Relaxed crystal structures

SnGe5Si (R-3m), relaxed in r2SCAN:
{"group": "R-3m", "cell": {"a": 3.941, "c": 71.304}, "sites": [["Sn", "6c", 0, 0, 0.1509], ["Ge", "6c", 0, 0, 0.0172], ["Ge", "6c", 0, 0, 0.2231], ["Ge", "6c", 0, 0, 0.2578], ["Ge", "6c", 0, 0, 0.3625], ["Ge", "6c", 0, 0, 0.3968], ["Si", "6c", 0, 0, 0.457]]}

SnGe5Si (Cc), relaxed in r2SCAN:
{"group": "Cc", "cell": {"a": 12.892, "b": 5.762, "c": 9.096, "beta": 98.12}, "sites": [["Sn", "4a", 0, 0.8859, 0.25], ["Si", "4a", 0.7851, 0.3734, 0.1063], ["Ge", "4a", 0.5749, 0.8877, 0.9695], ["Ge", "4a", 0.3484, 0.3533, 0.8244], ["Ge", "4a", 0.1536, 0.8623, 0.6742], ["Ge", "4a", 0.9238, 0.3931, 0.5337], ["Ge", "4a", 0.7167, 0.8712, 0.3972]]}

SnGe5Si (P-1), relaxed in r2SCAN:
{"group": "P-1", "cell": {"a": 7.053, "b": 7.051, "c": 7.067, "alpha": 99.55, "beta": 99.7, "gamma": 99.52}, "sites": [["Sn", "2i", 0.7728, 0.6965, 0.915], ["Ge", "2i", 0.3429, 0.9671, 0.0515], ["Ge", "2i", 0.8961, 0.2688, 0.2113], ["Ge", "2i", 0.4899, 0.5649, 0.3499], ["Si", "2i", 0.0599, 0.8497, 0.4859], ["Ge", "2i", 0.627, 0.1238, 0.6216], ["Ge", "2i", 0.1866, 0.4026, 0.7402]]}

SnGe5Si (R-3m), relaxed in r2SCAN:
{"group": "R-3m", "cell": {"a": 4.086, "c": 70.049}, "sites": [["Sn", "6c", 0, 0, 0.0202], ["Si", "6c", 0, 0, 0.2996], ["Ge", "6c", 0, 0, 0.2654], ["Ge", "6c", 0, 0, 0.4127], ["Ge", "6c", 0, 0, 0.4478], ["Ge", "6c", 0, 0, 0.1258], ["Ge", "6c", 0, 0, 0.161]]}

SnGe5Si (P-1), relaxed in r2SCAN:
{"group": "P-1", "cell": {"a": 7.058, "b": 7.06, "c": 23.409, "alpha": 92.92, "beta": 84.16, "gamma": 120.03}, "sites": [["Si", "2i", 0.9825, -0.0004, 0.052], ["Sn", "2i", 0.3153, 0.6702, 0.0534], ["Ge", "2i", 0.6487, 0.3311, 0.0589], ["Ge", "2i", 0.294, 0.0176, 0.0912], ["Ge", "2i", 0.656, 0.6705, 0.0899], ["Ge", "2i", 0.9601, 0.3124, 0.0907], ["Ge", "2i", 0.2498, 0.0085, 0.1965], ["Ge", "2i", 0.5978, 0.6476, 0.1957], ["Ge", "2i", 0.9558, 0.3437, 0.1962], ["Sn", "2i", 0.5863, -0.0007, 0.2332], ["Ge", "2i", 0.9239, 0.6644, 0.2283], ["Si", "2i", 0.2569, 0.3357, 0.2344], ["Ge", "2i", 0.5503, -0.0005, 0.3454], ["Sn", "2i", 0.8869, 0.6655, 0.3408], ["Si", "2i", 0.2218, 0.3352, 0.3382], ["Ge", "2i", 0.8831, 0.0239, 0.3766], ["Ge", "2i", 0.2229, 0.6584, 0.3778], ["Ge", "2i", 0.5166, 0.3178, 0.3774], ["Ge", "2i", 0.8431, 0.0062, 0.4824], ["Ge", "2i", 0.1752, 0.6635, 0.4832], ["Ge", "2i", 0.4991, 0.3305, 0.4829]]}

SnGe5Si (P21), relaxed in r2SCAN:
{"group": "P2_1", "cell": {"a": 10.724, "b": 6.701, "c": 10.725, "beta": 119.93}, "sites": [["Sn", "2a", 0.3386, 0.0625, 0.6708], ["Ge", "2a", 0.4849, 0.0632, 0.1006], ["Si", "2a", 0.6168, 0.0603, 0.5247], ["Ge", "2a", 0.7742, 0.0347, 0.9604], ["Ge", "2a", 0.9052, 0.0602, 0.3759], ["Ge", "2a", 0.0303, 0.0685, 0.7912], ["Ge", "2a", 0.1877, 0.0601, 0.2467], ["Ge", "2a", 0.3299, 0.4566, 0.659], ["Ge", "2a", 0.4612, 0.428, 0.0785], ["Ge", "2a", 0.6124, 0.4228, 0.53], ["Sn", "2a", 0.7694, 0.4288, 0.9596], ["Ge", "2a", 0.9162, 0.4297, 0.3879], ["Si", "2a", 0.0416, 0.43, 0.8025], ["Ge", "2a", 0.1981, 0.4305, 0.246]]}

SnGe5Si (C2), relaxed in r2SCAN:
{"group": "C2", "cell": {"a": 12.869, "b": 5.766, "c": 9.102, "beta": 98.22}, "sites": [["Ge", "2a", 0, 0, 0], ["Ge", "4c", 0.7843, 0.5007, 0.8549], ["Sn", "4c", 0.5731, 0.0004, 0.7121], ["Si", "4c", 0.3553, 0.5012, 0.5756], ["Ge", "2b", 0, 0.2113, 0.5], ["Ge", "4c", 0.7783, 0.7668, 0.3682], ["Ge", "4c", 0.5783, 0.2619, 0.2129], ["Ge", "4c", 0.3547, 0.741, 0.0606]]}

SnGe5Si (I-4), relaxed in r2SCAN:
{"group": "I-4", "cell": {"a": 5.77, "c": 80.411}, "sites": [["Sn", "2a", 0, 0, 0], ["Si", "2b", 0, 0, 0.5], ["Si", "2c", 0, 0.5, 0.25], ["Sn", "2d", 0, 0.5, 0.75], ["Sn", "4f", 0, 0.5, 0.0362], ["Si", "4f", 0, 0.5, 0.1075], ["Sn", "4f", 0, 0.5, 0.1788], ["Si", "4f", 0, 0.5, 0.9636], ["Sn", "4f", 0, 0.5, 0.8925], ["Si", "4f", 0, 0.5, 0.8212], ["Ge", "4e", 0, 0, 0.0723], ["Ge", "4e", 0, 0, 0.1432], ["Ge", "4e", 0, 0, 0.2144], ["Ge", "4e", 0, 0, 0.2856], ["Ge", "4e", 0, 0, 0.3569], ["Ge", "4e", 0, 0, 0.4284], ["Ge", "8g", 0.2824, 0.2477, 0.0181], ["Ge", "8g", 0.2616, 0.77, 0.0545], ["Ge", "8g", 0.2357, 0.2676, 0.0893], ["Ge", "8g", 0.2332, 0.7344, 0.1257], ["Ge", "8g", 0.2664, 0.2341, 0.1606], ["Ge", "8g", 0.266, 0.7663, 0.197], ["Ge", "8g", 0.234, 0.2662, 0.2318]]}

SnGe5Si (P2221), relaxed in r2SCAN:
{"group": "P222_1", "cell": {"a": 40.195, "b": 5.767, "c": 5.771}, "sites": [["Sn", "2a", 0.9635, 0, 0], ["Si", "2b", 0.0362, 0.5, 0], ["Sn", "2b", 0.8909, 0.5, 0], ["Si", "2a", 0.1089, 0, 0], ["Sn", "2b", 0.1809, 0.5, 0], ["Si", "2a", 0.8178, 0, 0], ["Sn", "2a", 0.2533, 0, 0], ["Si", "2b", 0.745, 0.5, 0], ["Ge", "2a", 0.6751, 0, 0], ["Ge", "2b", 0.3262, 0.5, 0], ["Ge", "2a", 0.3959, 0, 0], ["Ge", "2b", 0.6053, 0.5, 0], ["Ge", "2a", 0.5351, 0, 0], ["Ge", "2b", 0.4653, 0.5, 0], ["Ge", "2c", 0, 0.283, 0.25], ["Ge", "4e", 0.0727, 0.251, 0.7842], ["Ge", "4e", 0.1453, 0.2137, 0.251], ["Ge", "4e", 0.2179, 0.2556, 0.7178], ["Ge", "4e", 0.2907, 0.2658, 0.2587], ["Ge", "4e", 0.3604, 0.2453, 0.752], ["Ge", "4e", 0.4302, 0.252, 0.2506], ["Ge", "2d", 0.5, 0.7513, 0.25]]}

SnGe5Si (C2), relaxed in r2SCAN:
{"group": "C2", "cell": {"a": 12.856, "b": 5.767, "c": 45.573, "beta": 98.28}, "sites": [["Ge", "2a", 0, 0, 0], ["Ge", "4c", 0.2151, 0.4998, 0.0281], ["Ge", "4c", 0.4292, 0.0001, 0.0555], ["Ge", "4c", 0.6445, 0.4998, 0.084], ["Ge", "4c", 0.86, 0.0002, 0.1117], ["Ge", "4c", 0.0723, 0.4999, 0.1393], ["Ge", "4c", 0.289, 0.0011, 0.1671], ["Ge", "4c", 0.5028, 0.5024, 0.1963], ["Sn", "4c", 0.7176, 0.0029, 0.225], ["Si", "4c", 0.9327, 0.5036, 0.2525], ["Si", "4c", 0.1446, 0.0045, 0.2817], ["Sn", "4c", 0.3612, 0.504, 0.3111], ["Sn", "4c", 0.5738, 0.004, 0.3404], ["Si", "4c", 0.7872, 0.5038, 0.3688], ["Si", "4c", 0.0016, 0.0039, 0.3984], ["Sn", "4c", 0.2157, 0.5035, 0.4273], ["Sn", "4c", 0.4289, 0.0034, 0.4563], ["Si", "4c", 0.643, 0.5037, 0.4854], ["Ge", "4c", 0.3571, 0.7483, 0.0138], ["Ge", "4c", 0.5723, 0.2488, 0.0419], ["Ge", "4c", 0.7874, 0.7476, 0.07], ["Ge", "4c", 0.0011, 0.2499, 0.0973], ["Ge", "4c", 0.2169, 0.7456, 0.1257], ["Ge", "4c", 0.4311, 0.2509, 0.154], ["Ge", "4c", 0.6434, 0.7399, 0.1801], ["Ge", "4c", 0.8674, 0.2688, 0.21], ["Ge", "4c", 0.0673, 0.7647, 0.2407], ["Ge", "4c", 0.2895, 0.2185, 0.2679], ["Ge", "4c", 0.5086, 0.7594, 0.2927], ["Ge", "4c", 0.7161, 0.2872, 0.3251], ["Ge", "4c", 0.926, 0.7563, 0.3587], ["Ge", "4c", 0.1447, 0.2203, 0.3838], ["Ge", "4c", 0.3631, 0.7558, 0.4087], ["Ge", "4c", 0.5723, 0.2883, 0.4419], ["Ge", "4c", 0.7812, 0.7553, 0.4749], ["Ge", "2b", 0, 0.2211, 0.5]]}
